Relaxed structures from a DFT study of Cu substituting for Co at the coincidence interface of Si-terminated CoSi2(111) with N-terminated WC-type TaN(0001)

They can include metastable forms and reference structures, such as a clean host or a free molecule. Learned potentials proposed many of the starting structures, and made any amorphous part.

A periodic cell (Co34CuN48Si70Ta36), relaxed in r2SCAN with the first 45 atoms held:
189
Lattice="9.3964 3.255 0 -7.5171 6.51 0 -0.7754 0.2275 25.0582" pbc="T T T"
Ta 1.243 6.477 20.294
Ta -1.62 7.061 20.345
Ta -4.402 7.584 20.32
Ta 0.317 9.251 20.282
Ta 0.34 1.654 20.4
Ta -2.516 2.176 20.389
Ta 5.021 3.206 20.403
Ta 2.19 3.766 20.399
Ta -0.641 4.386 20.411
Ta -3.502 4.877 20.402
Ta -6.312 5.417 20.385
Ta 4.037 5.917 20.4
N -1.221 1.073 21.616
N 5.325 4.849 21.649
N 1.466 8.096 21.562
N -2.223 3.815 21.657
N -5.101 4.271 21.656
N -0.349 6.086 21.668
N -5.903 7.038 21.727
N -1.121 8.677 21.718
N 3.455 2.626 21.77
N 0.604 3.313 21.799
N 2.375 5.402 21.755
N -3.159 6.54 21.75
Si 0.085 7.573 22.545
Si -4.241 7.507 22.83
Si 1.646 4.193 22.98
Si -0.588 0.895 23.198
Si -2.207 4.074 23.346
Si 5.314 4.475 23.313
Si 3.679 7.435 23.266
Co -2.213 6.383 23.612
Co -6.064 6.495 23.664
Co 6.92 2.899 23.793
Co 3.489 3.047 23.754
Co 1.75 6.306 23.801
Co -0.223 3.015 23.899
Co -4.011 3.235 24.411
Si -0.274 5.268 24.539
Si -4.089 5.486 24.519
Si 1.522 8.485 24.531
Si -2.158 1.924 24.7
Si 1.625 2.029 24.684
Si 3.479 5.184 24.723
Si -2.314 8.387 24.719
Si -1.385 6.022 0.984
Si 2.34 6.044 1.031
Si -5.214 6.062 0.991
Si 0.406 9.25 1.047
Si 0.469 2.774 1.107
Si 4.202 2.786 1.093
Si 6.062 5.922 1.456
Co -3.295 4.908 1.694
Co 0.456 4.955 1.78
Co 2.32 8.218 1.763
Co -1.409 1.633 1.897
Co 2.346 1.667 1.865
Co 4.153 4.914 1.932
Co -1.465 8.157 1.868
Si -1.396 3.855 2.628
Si -3.324 7.059 2.62
Si 0.453 7.112 2.58
Si 4.171 7.142 2.621
Si 0.476 0.588 2.651
Si 2.284 3.833 2.662
Si 6.072 3.784 2.698
Si -3.303 4.913 4.081
Si 0.446 4.919 4.114
Si 2.336 8.209 4.11
Si -1.448 1.639 4.193
Si 2.313 1.669 4.164
Si 4.175 4.919 4.21
Si -1.451 8.176 4.167
Co -1.43 3.809 4.916
Co -3.341 7.076 4.904
Co 0.472 7.104 4.853
Co 4.217 7.126 4.901
Co 0.443 0.599 4.966
Co 2.292 3.822 4.963
Co 6.047 3.833 4.98
Si -1.42 6.014 5.554
Si 4.176 2.739 5.734
Si -5.217 6.018 5.732
Si 2.331 6.023 5.65
Si 6.07 6.006 5.722
Si 0.435 9.261 5.672
Si 0.439 2.742 5.776
Si 0.481 7.135 7.133
Si -1.422 3.772 7.191
Si 2.315 3.797 7.232
Si -3.374 7.138 7.179
Si 4.186 7.107 7.171
Si 0.419 0.602 7.258
Si 6.049 3.825 7.252
Co -1.421 6.043 7.794
Co 2.368 6.013 7.95
Co 0.421 9.259 7.973
Co 4.153 2.728 8.109
Co -3.343 2.765 8.095
Co -5.251 6.01 8.11
Co 0.446 2.754 8.229
Si -3.264 4.992 8.368
Si 0.436 5.002 8.464
Si 4.166 4.886 8.725
Si -1.462 8.127 8.745
Si -1.459 1.605 8.836
Si 2.245 8.127 8.806
Si 2.319 1.635 8.939
Si -1.496 5.841 10.067
Si 2.186 5.893 10.209
Si 0.335 9.141 10.196
Si 6.076 5.732 10.331
Si 4.189 2.556 10.396
Si -5.443 6.005 10.38
Si 0.433 2.324 10.513
Co -3.484 4.714 10.476
Co 0.37 4.537 10.588
Co -1.422 7.973 11.066
Co -1.524 1.4 11.191
Cu 4.05 4.827 11.214
Co 1.981 7.933 11.168
Co 2.423 1.519 11.515
Si -1.657 3.744 11.581
Si -3.264 6.655 11.589
Si 4.121 7.182 11.623
Si 0.197 6.471 11.69
Si 6.011 3.628 12.001
Si 1.883 3.854 12.222
Si -7.46 6.615 12.275
N -1.283 8.742 13.108
N -1.212 1.053 13.165
N 3.225 2.728 13.193
N -2.13 3.811 13.245
N 5.323 4.762 13.187
N -6.055 7.091 13.181
N 1.606 8.25 13.156
N -5.03 4.286 13.272
N 2.437 5.283 13.275
N -0.287 6.019 13.278
N -3.156 6.476 13.276
N 0.65 3.304 13.382
Ta -2.518 2.156 14.504
Ta 4.932 3.207 14.535
Ta -3.456 4.857 14.528
Ta 4.06 5.903 14.521
Ta 1.279 6.537 14.524
Ta -1.59 7.079 14.512
Ta -4.445 7.589 14.511
Ta 0.281 9.215 14.521
Ta 0.289 1.669 14.594
Ta -0.63 4.373 14.57
Ta -6.251 5.407 14.557
Ta 2.167 3.784 14.714
N -1.282 1.09 16.018
N -2.209 3.787 16.013
N -5.024 4.312 16.013
N 5.304 4.861 16.012
N -0.32 5.985 16.011
N -3.154 6.501 15.995
N -5.975 7.055 16.03
N 1.56 8.142 16.006
N -1.281 8.679 16
N 3.426 2.68 16.062
N 0.594 3.261 16.097
N 2.503 5.434 16.058
Ta 1.237 6.511 17.439
Ta -1.59 7.048 17.433
Ta -4.405 7.578 17.45
Ta 0.293 9.225 17.426
Ta 0.289 1.627 17.482
Ta -2.527 2.171 17.457
Ta 4.997 3.248 17.461
Ta 2.176 3.792 17.511
Ta -0.656 4.344 17.48
Ta -3.466 4.871 17.456
Ta -6.279 5.417 17.451
Ta 4.062 5.959 17.468
N 1.551 8.135 18.845
N -1.262 1.104 18.884
N 3.443 2.702 18.906
N 0.605 3.267 18.929
N -2.217 3.806 18.919
N -5.043 4.327 18.909
N 5.312 4.864 18.913
N 2.495 5.409 18.896
N -0.342 5.977 18.872
N -3.157 6.493 18.88
N -5.978 7.042 18.897
N -1.269 8.673 18.866

A periodic cell (Co34CuN48Si70Ta36), relaxed in r2SCAN with the first 45 atoms held:
189
Lattice="9.3964 3.255 0 -7.5171 6.51 0 -0.7754 0.2275 25.0582" pbc="T T T"
Ta 1.243 6.477 20.294
Ta -1.62 7.061 20.345
Ta -4.402 7.584 20.32
Ta 0.317 9.251 20.282
Ta 0.34 1.654 20.4
Ta -2.516 2.176 20.389
Ta 5.021 3.206 20.403
Ta 2.19 3.766 20.399
Ta -0.641 4.386 20.411
Ta -3.502 4.877 20.402
Ta -6.312 5.417 20.385
Ta 4.037 5.917 20.4
N -1.221 1.073 21.616
N 5.325 4.849 21.649
N 1.466 8.096 21.562
N -2.223 3.815 21.657
N -5.101 4.271 21.656
N -0.349 6.086 21.668
N -5.903 7.038 21.727
N -1.121 8.677 21.718
N 3.455 2.626 21.77
N 0.604 3.313 21.799
N 2.375 5.402 21.755
N -3.159 6.54 21.75
Si 0.085 7.573 22.545
Si -4.241 7.507 22.83
Si 1.646 4.193 22.98
Si -0.588 0.895 23.198
Si -2.207 4.074 23.346
Si 5.314 4.475 23.313
Si 3.679 7.435 23.266
Co -2.213 6.383 23.612
Co -6.064 6.495 23.664
Co 6.92 2.899 23.793
Co 3.489 3.047 23.754
Co 1.75 6.306 23.801
Co -0.223 3.015 23.899
Co -4.011 3.235 24.411
Si -0.274 5.268 24.539
Si -4.089 5.486 24.519
Si 1.522 8.485 24.531
Si -2.158 1.924 24.7
Si 1.625 2.029 24.684
Si 3.479 5.184 24.723
Si -2.314 8.387 24.719
Si -1.396 6.018 0.986
Si 2.328 6.033 1.032
Si -5.225 6.056 0.988
Si 0.398 9.244 1.048
Si 0.458 2.768 1.107
Si 4.194 2.779 1.093
Si 6.04 5.913 1.454
Co -3.312 4.901 1.691
Co 0.44 4.947 1.782
Co 2.311 8.207 1.761
Co -1.426 1.63 1.895
Co 2.335 1.66 1.862
Co 4.138 4.902 1.938
Co -1.474 8.152 1.871
Si 0.46 0.578 2.635
Si -1.417 3.849 2.626
Si -3.337 7.051 2.616
Si 0.441 7.103 2.584
Si 4.155 7.13 2.623
Si 2.267 3.823 2.661
Si 6.056 3.776 2.707
Si -3.333 4.902 4.081
Si 0.418 4.904 4.116
Si 2.31 8.189 4.109
Si -1.484 1.63 4.193
Si 2.288 1.655 4.16
Si 4.15 4.897 4.217
Si -1.471 8.163 4.17
Co 0.406 0.585 4.938
Co -1.466 3.8 4.91
Co -3.361 7.066 4.897
Co 0.447 7.085 4.86
Co 4.19 7.098 4.907
Co 2.265 3.805 4.96
Co 6.021 3.817 4.997
Si -1.448 5.998 5.565
Si 4.147 2.725 5.74
Si -5.245 6.001 5.692
Si 2.306 6.001 5.661
Si 6.042 5.987 5.742
Si 0.409 9.242 5.675
Si 0.398 2.731 5.761
Si 0.447 7.099 7.139
Si 0.353 0.585 7.223
Si -1.478 3.768 7.187
Si 2.285 3.782 7.229
Si -3.408 7.112 7.17
Si 4.15 7.071 7.187
Si 6.002 3.811 7.278
Co -1.475 6.022 7.81
Co -5.314 6.01 8.023
Co 2.332 5.961 7.968
Co 0.383 9.225 7.978
Co 4.107 2.706 8.122
Co 6.025 5.998 8.124
Co 0.385 2.746 8.179
Si -3.349 4.98 8.403
Si 0.39 4.986 8.475
Si -1.5 1.57 8.839
Si 2.251 1.61 8.831
Si -1.498 8.108 8.754
Si 2.219 8.083 8.787
Si 4.14 4.867 8.87
Si -1.466 5.819 10.08
Si 0.33 9.082 10.211
Si -5.385 5.821 10.279
Si 2.278 5.835 10.26
Si 0.364 2.34 10.44
Si 4.222 2.661 10.383
Si 6.04 5.678 10.377
Co -3.395 4.658 10.514
Co 0.414 4.535 10.603
Co 2.049 7.919 11.142
Co -1.46 7.963 11.06
Co -1.502 1.351 11.198
Co 4.135 4.86 11.293
Cu 2.343 1.415 11.442
Si -1.609 3.691 11.585
Si -3.233 6.61 11.581
Si 4.192 7.1 11.64
Si 0.228 6.506 11.672
Si 6.014 3.616 11.985
Si 1.993 3.849 12.232
Si -7.45 6.585 12.286
N 1.616 8.244 13.148
N -1.288 8.747 13.112
N -1.206 1.045 13.167
N 3.248 2.764 13.246
N -2.119 3.8 13.239
N 5.294 4.769 13.153
N -6.058 7.068 13.208
N -5.019 4.294 13.282
N 2.455 5.289 13.28
N -0.272 6.027 13.257
N -3.17 6.492 13.273
N 0.68 3.303 13.355
Ta -2.513 2.156 14.495
Ta 4.936 3.215 14.538
Ta -0.618 4.378 14.55
Ta -3.444 4.859 14.527
Ta 4.068 5.912 14.531
Ta 1.289 6.546 14.519
Ta -1.581 7.079 14.504
Ta -4.435 7.596 14.519
Ta 0.284 9.214 14.52
Ta 0.296 1.676 14.587
Ta -6.241 5.409 14.564
Ta 2.172 3.794 14.727
N -1.277 1.092 16.013
N -2.201 3.789 16.008
N -5.014 4.316 16.016
N 5.311 4.864 16.012
N -0.315 5.986 16.003
N -3.149 6.504 15.994
N -5.973 7.059 16.032
N 1.564 8.144 16.008
N -1.276 8.679 15.998
N 3.431 2.688 16.07
N 0.596 3.263 16.096
N 2.51 5.442 16.064
Ta 1.239 6.513 17.438
Ta -1.586 7.049 17.43
Ta 0.297 9.226 17.426
Ta 0.291 1.629 17.48
Ta -2.523 2.172 17.454
Ta 5.001 3.25 17.463
Ta 2.179 3.795 17.515
Ta -0.653 4.346 17.475
Ta -3.461 4.873 17.455
Ta -6.275 5.419 17.454
Ta 4.067 5.961 17.471
Ta -4.402 7.58 17.451
N 1.553 8.136 18.845
N -1.26 1.105 18.883
N 3.445 2.703 18.907
N 0.606 3.268 18.928
N -2.214 3.807 18.917
N -5.04 4.329 18.91
N 5.315 4.865 18.913
N 2.496 5.411 18.897
N -0.341 5.977 18.87
N -3.155 6.494 18.88
N -5.976 7.043 18.897
N -1.266 8.674 18.866

A periodic cell (Co34CuN48Si70Ta36), relaxed in r2SCAN with the first 45 atoms held:
189
Lattice="9.3964 3.255 0 -7.5171 6.51 0 -0.7754 0.2275 25.0582" pbc="T T T"
Ta 1.243 6.477 20.294
Ta -1.62 7.061 20.345
Ta -4.402 7.584 20.32
Ta 0.317 9.251 20.282
Ta 0.34 1.654 20.4
Ta -2.516 2.176 20.389
Ta 5.021 3.206 20.403
Ta 2.19 3.766 20.399
Ta -0.641 4.386 20.411
Ta -3.502 4.877 20.402
Ta -6.312 5.417 20.385
Ta 4.037 5.917 20.4
N -1.221 1.073 21.616
N 5.325 4.849 21.649
N 1.466 8.096 21.562
N -2.223 3.815 21.657
N -5.101 4.271 21.656
N -0.349 6.086 21.668
N -5.903 7.038 21.727
N -1.121 8.677 21.718
N 3.455 2.626 21.77
N 0.604 3.313 21.799
N 2.375 5.402 21.755
N -3.159 6.54 21.75
Si 0.085 7.573 22.545
Si -4.241 7.507 22.83
Si 1.646 4.193 22.98
Si -0.588 0.895 23.198
Si -2.207 4.074 23.346
Si 5.314 4.475 23.313
Si 3.679 7.435 23.266
Co -2.213 6.383 23.612
Co -6.064 6.495 23.664
Co 6.92 2.899 23.793
Co 3.489 3.047 23.754
Co 1.75 6.306 23.801
Co -0.223 3.015 23.899
Co -4.011 3.235 24.411
Si -0.274 5.268 24.539
Si -4.089 5.486 24.519
Si 1.522 8.485 24.531
Si -2.158 1.924 24.7
Si 1.625 2.029 24.684
Si 3.479 5.184 24.723
Si -2.314 8.387 24.719
Si -1.383 6.02 0.986
Si 2.342 6.039 1.034
Si -5.211 6.059 0.991
Si 0.411 9.246 1.048
Si 0.471 2.769 1.109
Si 4.205 2.781 1.094
Si 6.067 5.918 1.456
Co -3.292 4.905 1.696
Co 0.457 4.949 1.783
Co 2.326 8.213 1.764
Co -1.404 1.628 1.901
Co 2.349 1.663 1.866
Co 4.157 4.908 1.935
Co -1.461 8.154 1.87
Si -1.393 3.849 2.635
Si -3.32 7.056 2.628
Si 0.457 7.107 2.58
Si 4.177 7.136 2.625
Si 0.482 0.582 2.654
Si 2.288 3.827 2.664
Si 6.076 3.779 2.704
Si -3.297 4.908 4.087
Si 0.452 4.908 4.118
Si 2.344 8.197 4.111
Si -1.437 1.633 4.2
Si 2.322 1.66 4.165
Si 4.181 4.911 4.215
Si -1.445 8.168 4.171
Co -1.424 3.803 4.926
Co -3.334 7.069 4.914
Co 0.48 7.093 4.851
Co 4.225 7.115 4.908
Co 0.456 0.585 4.971
Co 2.3 3.81 4.968
Co 6.054 3.83 4.989
Si -1.409 6.009 5.572
Si 4.184 2.735 5.744
Si -5.207 6.002 5.742
Si 2.34 6.008 5.656
Si 6.076 5.999 5.739
Si 0.443 9.251 5.667
Si 0.447 2.729 5.781
Si 0.506 7.115 7.128
Si -1.409 3.76 7.198
Si 2.33 3.778 7.243
Si -3.374 7.133 7.183
Si 4.185 7.076 7.182
Si 0.44 0.585 7.265
Si 6.049 3.839 7.264
Co -1.403 6.055 7.823
Co 2.378 5.977 7.959
Co 0.441 9.251 7.958
Co 4.163 2.718 8.13
Co -3.349 2.757 8.133
Co -5.236 5.979 8.134
Co 0.444 2.733 8.229
Si -3.241 4.98 8.329
Si 0.454 4.984 8.474
Si -1.44 8.154 8.664
Si -1.465 1.591 8.842
Si 2.249 8.083 8.806
Si 2.325 1.612 8.947
Si 4.159 4.863 8.868
Si -1.496 5.721 10.078
Si 2.275 5.802 10.241
Si 0.364 9.123 10.179
Si 4.113 2.679 10.417
Co -3.514 4.672 10.417
Si 6.018 5.68 10.369
Si -5.486 5.951 10.393
Si 0.43 2.276 10.51
Co 0.374 4.476 10.581
Cu -1.457 7.902 11.073
Co -1.532 1.353 11.184
Co 1.975 7.892 11.165
Co 4.135 4.881 11.343
Co 2.426 1.49 11.504
Si -1.685 3.686 11.573
Si -3.338 6.551 11.584
Si 4.138 7.124 11.638
Si 0.283 6.367 11.683
Si 6 3.644 12.012
Si 1.914 3.812 12.205
Si -7.464 6.593 12.274
N -1.295 8.773 13.12
N -1.21 1.051 13.169
N 3.215 2.716 13.204
N -2.139 3.806 13.239
N 5.282 4.791 13.161
N 2.447 5.265 13.242
N -6.058 7.082 13.178
N 1.609 8.248 13.157
N -5.027 4.295 13.281
N -0.294 6.028 13.261
N -3.151 6.476 13.268
N 0.65 3.299 13.37
Ta -2.52 2.158 14.502
Ta 4.924 3.214 14.537
Ta -3.455 4.858 14.53
Ta 4.054 5.911 14.527
Ta 1.277 6.544 14.514
Ta -1.59 7.082 14.508
Ta -4.444 7.589 14.515
Ta 0.276 9.217 14.522
Ta 0.287 1.67 14.589
Ta -0.633 4.373 14.559
Ta -6.25 5.409 14.559
Ta 2.161 3.788 14.706
N -1.284 1.091 16.015
N -2.209 3.788 16.011
N -5.024 4.315 16.015
N 5.301 4.864 16.009
N -0.322 5.987 16.002
N -3.154 6.502 15.993
N -5.977 7.057 16.03
N 1.557 8.143 16.004
N -1.284 8.684 15.999
N 3.423 2.684 16.059
N 0.592 3.262 16.092
N 2.501 5.437 16.053
Ta 1.235 6.512 17.435
Ta -1.59 7.049 17.431
Ta -4.406 7.58 17.449
Ta 0.292 9.226 17.426
Ta 0.288 1.629 17.48
Ta -2.528 2.171 17.456
Ta 4.994 3.249 17.461
Ta 2.174 3.794 17.509
Ta -0.656 4.345 17.476
Ta -3.467 4.872 17.457
Ta -6.28 5.418 17.452
Ta 4.06 5.96 17.469
N 1.55 8.135 18.844
N -1.263 1.104 18.883
N 3.441 2.703 18.905
N 0.604 3.268 18.928
N -2.217 3.807 18.918
N -5.043 4.328 18.91
N 5.312 4.865 18.913
N 2.493 5.41 18.895
N -0.343 5.977 18.87
N -3.157 6.494 18.88
N -5.978 7.043 18.897
N -1.27 8.674 18.866

A periodic cell (Co34CuN48Si70Ta36), relaxed in r2SCAN with the first 45 atoms held:
189
Lattice="9.3964 3.255 0 -7.5171 6.51 0 -0.7754 0.2275 25.0582" pbc="T T T"
Ta 1.243 6.477 20.294
Ta -1.62 7.061 20.345
Ta -4.402 7.584 20.32
Ta 0.317 9.251 20.282
Ta 0.34 1.654 20.4
Ta -2.516 2.176 20.389
Ta 5.021 3.206 20.403
Ta 2.19 3.766 20.399
Ta -0.641 4.386 20.411
Ta -3.502 4.877 20.402
Ta -6.312 5.417 20.385
Ta 4.037 5.917 20.4
N -1.221 1.073 21.616
N 5.325 4.849 21.649
N 1.466 8.096 21.562
N -2.223 3.815 21.657
N -5.101 4.271 21.656
N -0.349 6.086 21.668
N -5.903 7.038 21.727
N -1.121 8.677 21.718
N 3.455 2.626 21.77
N 0.604 3.313 21.799
N 2.375 5.402 21.755
N -3.159 6.54 21.75
Si 0.085 7.573 22.545
Si -4.241 7.507 22.83
Si 1.646 4.193 22.98
Si -0.588 0.895 23.198
Si -2.207 4.074 23.346
Si 5.314 4.475 23.313
Si 3.679 7.435 23.266
Co -2.213 6.383 23.612
Co -6.064 6.495 23.664
Co 6.92 2.899 23.793
Co 3.489 3.047 23.754
Co 1.75 6.306 23.801
Co -0.223 3.015 23.899
Co -4.011 3.235 24.411
Si -0.274 5.268 24.539
Si -4.089 5.486 24.519
Si 1.522 8.485 24.531
Si -2.158 1.924 24.7
Si 1.625 2.029 24.684
Si 3.479 5.184 24.723
Si -2.314 8.387 24.719
Si -1.394 6.021 0.989
Si 2.33 6.039 1.035
Si -5.222 6.06 0.992
Si 0.46 2.771 1.109
Si 4.196 2.782 1.096
Si 0.4 9.247 1.05
Si 6.047 5.921 1.457
Co -3.308 4.908 1.699
Co 0.443 4.95 1.785
Co 2.313 8.213 1.764
Co -1.42 1.633 1.9
Co 2.337 1.665 1.868
Co 4.142 4.909 1.94
Co -1.472 8.155 1.875
Si -1.412 3.853 2.635
Si -3.334 7.058 2.631
Si 0.445 7.108 2.592
Si 4.159 7.137 2.633
Si 0.465 0.583 2.651
Si 2.27 3.83 2.668
Si 6.06 3.782 2.708
Si -3.33 4.912 4.094
Si 0.421 4.915 4.121
Si 2.315 8.196 4.114
Si -1.464 1.634 4.201
Si 2.294 1.665 4.17
Si 4.151 4.913 4.223
Si -1.466 8.174 4.178
Co -1.46 3.805 4.926
Co -3.358 7.078 4.919
Co 0.454 7.098 4.87
Co 4.189 7.115 4.92
Co 0.426 0.579 4.965
Co 2.267 3.82 4.969
Co 6.028 3.833 4.995
Si -1.44 6.011 5.576
Si 4.154 2.743 5.747
Si -5.232 6.007 5.742
Si 2.307 6.01 5.69
Si 6.038 6 5.749
Si 0.412 9.257 5.687
Si 0.413 2.728 5.767
Si -1.456 3.747 7.201
Si 2.283 3.791 7.241
Si -3.387 7.147 7.193
Si 0.458 7.129 7.152
Si 4.131 7.08 7.199
Si 0.396 0.572 7.26
Si 6.005 3.836 7.278
Co -1.429 6.032 7.822
Co 2.317 5.982 8.014
Co 0.388 9.256 7.989
Co 4.112 2.744 8.121
Co -5.259 5.993 8.119
Co 5.993 6.012 8.142
Co 0.402 2.721 8.188
Si -3.276 4.98 8.333
Si 0.405 4.96 8.47
Si -1.505 8.149 8.741
Si 2.216 8.122 8.811
Si -1.511 1.606 8.854
Si 2.288 1.629 8.943
Si 4.104 4.87 8.894
Si -1.583 5.921 10.089
Si 0.29 9.142 10.228
Si 2.238 5.889 10.293
Si 4.08 2.698 10.423
Co -3.522 4.727 10.431
Si 5.941 5.707 10.383
Si -5.484 5.99 10.379
Si 0.402 2.33 10.479
Cu 0.283 4.59 10.73
Co -1.55 8.028 11.039
Co 2.018 7.972 11.144
Co -1.557 1.427 11.184
Co 4.017 4.938 11.431
Co 2.359 1.51 11.467
Si -1.805 3.736 11.582
Si -3.344 6.668 11.597
Si 4.149 7.183 11.643
Si 0.159 6.726 11.693
Si 5.98 3.637 11.971
Si 2.015 3.736 12.213
Si -7.465 6.641 12.258
N 1.602 8.252 13.135
N -1.298 8.752 13.097
N -1.208 1.064 13.167
N 3.249 2.705 13.243
N 5.289 4.765 13.158
N 2.494 5.258 13.214
N -0.261 6.035 13.216
N -6.056 7.091 13.179
N 0.679 3.312 13.35
N -2.15 3.816 13.256
N -5.017 4.309 13.29
N -3.166 6.476 13.279
Ta -2.513 2.157 14.502
Ta 4.939 3.207 14.541
Ta -0.615 4.377 14.539
Ta -3.451 4.862 14.541
Ta 4.066 5.91 14.521
Ta 1.291 6.531 14.502
Ta -1.581 7.074 14.497
Ta -4.438 7.585 14.529
Ta 0.282 9.217 14.51
Ta 0.293 1.677 14.585
Ta -6.254 5.412 14.554
Ta 2.175 3.789 14.711
N -1.279 1.092 16.011
N -2.2 3.788 16.009
N -5.022 4.316 16.014
N 5.309 4.863 16.009
N -0.314 5.983 15.993
N -3.147 6.502 15.998
N -5.976 7.057 16.031
N 1.56 8.141 15.996
N -1.275 8.676 15.995
N 3.43 2.683 16.066
N 0.598 3.264 16.086
N 2.511 5.438 16.05
Ta 1.239 6.512 17.43
Ta -1.585 7.048 17.428
Ta 0.296 9.225 17.422
Ta 0.291 1.629 17.478
Ta -2.524 2.171 17.454
Ta 5 3.249 17.462
Ta 2.179 3.794 17.509
Ta -0.652 4.345 17.47
Ta -3.463 4.871 17.458
Ta -6.278 5.418 17.45
Ta 4.065 5.96 17.468
Ta -4.402 7.579 17.452
N 1.552 8.134 18.842
N -1.26 1.104 18.881
N 3.444 2.703 18.906
N 0.606 3.268 18.926
N -2.214 3.807 18.917
N -5.042 4.328 18.909
N 5.314 4.865 18.913
N 2.495 5.411 18.894
N -0.34 5.976 18.868
N -3.154 6.493 18.88
N -5.977 7.043 18.897
N -1.266 8.673 18.864

A periodic cell (Co34CuN48Si70Ta36), relaxed in r2SCAN with the first 45 atoms held:
189
Lattice="9.3964 3.255 0 -7.5171 6.51 0 -0.7754 0.2275 25.0582" pbc="T T T"
Ta 1.243 6.477 20.294
Ta -1.62 7.061 20.345
Ta -4.402 7.584 20.32
Ta 0.317 9.251 20.282
Ta 0.34 1.654 20.4
Ta -2.516 2.176 20.389
Ta 5.021 3.206 20.403
Ta 2.19 3.766 20.399
Ta -0.641 4.386 20.411
Ta -3.502 4.877 20.402
Ta -6.312 5.417 20.385
Ta 4.037 5.917 20.4
N -1.221 1.073 21.616
N 5.325 4.849 21.649
N 1.466 8.096 21.562
N -2.223 3.815 21.657
N -5.101 4.271 21.656
N -0.349 6.086 21.668
N -5.903 7.038 21.727
N -1.121 8.677 21.718
N 3.455 2.626 21.77
N 0.604 3.313 21.799
N 2.375 5.402 21.755
N -3.159 6.54 21.75
Si 0.085 7.573 22.545
Si -4.241 7.507 22.83
Si 1.646 4.193 22.98
Si -0.588 0.895 23.198
Si -2.207 4.074 23.346
Si 5.314 4.475 23.313
Si 3.679 7.435 23.266
Co -2.213 6.383 23.612
Co -6.064 6.495 23.664
Co 6.92 2.899 23.793
Co 3.489 3.047 23.754
Co 1.75 6.306 23.801
Co -0.223 3.015 23.899
Co -4.011 3.235 24.411
Si -0.274 5.268 24.539
Si -4.089 5.486 24.519
Si 1.522 8.485 24.531
Si -2.158 1.924 24.7
Si 1.625 2.029 24.684
Si 3.479 5.184 24.723
Si -2.314 8.387 24.719
Si -1.388 6.026 0.987
Si 2.336 6.045 1.034
Si -5.216 6.065 0.991
Si 0.406 9.254 1.048
Si 0.465 2.777 1.108
Si 4.201 2.788 1.094
Si 6.051 5.929 1.456
Co -3.3 4.915 1.697
Co 0.451 4.956 1.783
Co 2.32 8.22 1.762
Co -1.418 1.64 1.895
Co 2.343 1.672 1.865
Co 4.148 4.915 1.938
Co -1.464 8.163 1.87
Si 0.471 0.593 2.64
Si -1.403 3.86 2.631
Si -3.327 7.067 2.617
Si 0.453 7.116 2.583
Si 4.166 7.144 2.627
Si 2.28 3.837 2.668
Si 6.066 3.79 2.705
Si -3.311 4.922 4.084
Si 0.439 4.923 4.117
Si 2.333 8.213 4.109
Si -1.46 1.651 4.191
Si 2.307 1.683 4.166
Si 4.167 4.926 4.219
Si -1.448 8.19 4.17
Co 0.429 0.612 4.945
Co -1.441 3.815 4.922
Co -3.34 7.092 4.898
Co 0.473 7.107 4.857
Co 4.214 7.128 4.912
Co 2.284 3.835 4.974
Co 6.042 3.847 4.994
Si -1.426 6.022 5.541
Si 4.17 2.756 5.743
Si -5.223 6.032 5.704
Si 2.331 6.027 5.681
Si 0.43 9.271 5.669
Si 0.429 2.756 5.781
Si 6.063 6.013 5.754
Si 0.473 7.133 7.131
Si 0.392 0.63 7.236
Si -1.442 3.782 7.201
Si 2.317 3.819 7.248
Si 4.183 7.103 7.184
Si -3.387 7.162 7.173
Si 6.028 3.857 7.277
Co -1.44 6.054 7.775
Co 2.366 6.023 8.005
Co -5.28 6.05 8.044
Co 0.403 9.265 7.965
Co 4.148 2.75 8.118
Co -3.353 2.781 8.158
Co 0.427 2.764 8.232
Si -3.309 5.025 8.366
Si 0.42 5.013 8.467
Si -1.484 8.13 8.742
Si 2.256 8.168 8.706
Si -1.47 1.605 8.851
Si 2.319 1.651 8.938
Si 4.166 4.878 8.887
Si -1.485 5.833 10.035
Si 0.316 9.117 10.184
Si 2.275 5.72 10.267
Si -5.299 5.971 10.316
Si 4.173 2.635 10.419
Si 6.042 5.674 10.399
Si 0.448 2.303 10.513
Co -3.378 4.662 10.466
Co 0.367 4.513 10.579
Co -1.426 7.952 11.049
Cu 2.088 7.867 11.122
Co -1.491 1.343 11.198
Co 4.122 4.895 11.398
Co 2.443 1.486 11.486
Si -1.624 3.693 11.59
Si -3.226 6.624 11.589
Si 4.296 7.137 11.632
Si 0.155 6.422 11.681
Si 6.007 3.602 11.977
Si 1.914 3.792 12.197
Si -7.486 6.613 12.318
N 5.296 4.763 13.148
N -1.294 8.739 13.108
N -1.224 1.068 13.19
N 3.223 2.702 13.198
N -2.124 3.794 13.25
N 2.461 5.257 13.224
N -6.054 7.077 13.173
N 1.601 8.275 13.159
N -5.024 4.302 13.281
N -0.297 6.011 13.276
N -3.155 6.466 13.282
N 0.655 3.293 13.372
Ta -2.522 2.153 14.507
Ta 4.928 3.205 14.529
Ta -3.449 4.854 14.534
Ta 4.058 5.904 14.517
Ta 1.286 6.538 14.506
Ta -1.588 7.077 14.514
Ta -4.442 7.583 14.514
Ta 0.273 9.213 14.528
Ta 0.291 1.668 14.596
Ta -0.624 4.368 14.567
Ta -6.249 5.404 14.561
Ta 2.169 3.783 14.702
N -1.283 1.088 16.019
N -2.206 3.784 16.016
N -5.021 4.31 16.012
N 5.301 4.86 16.008
N 2.504 5.435 16.046
N -0.317 5.983 16.005
N -3.152 6.498 15.998
N -5.974 7.051 16.031
N 1.558 8.139 16.005
N -1.283 8.677 16.001
N 3.426 2.68 16.057
N 0.597 3.259 16.093
Ta 1.237 6.509 17.434
Ta -1.589 7.047 17.433
Ta -4.404 7.577 17.45
Ta 0.293 9.223 17.428
Ta 0.29 1.626 17.482
Ta -2.528 2.169 17.458
Ta 4.995 3.247 17.46
Ta 2.176 3.791 17.507
Ta -0.654 4.342 17.478
Ta -3.465 4.869 17.459
Ta -6.279 5.415 17.453
Ta 4.061 5.957 17.466
N 1.551 8.133 18.844
N -1.262 1.103 18.884
N 3.442 2.702 18.905
N 0.606 3.267 18.928
N -2.216 3.805 18.919
N -5.043 4.326 18.91
N 5.312 4.864 18.913
N 2.494 5.409 18.894
N -0.341 5.976 18.871
N -3.157 6.492 18.881
N -5.977 7.041 18.898
N -1.269 8.673 18.866
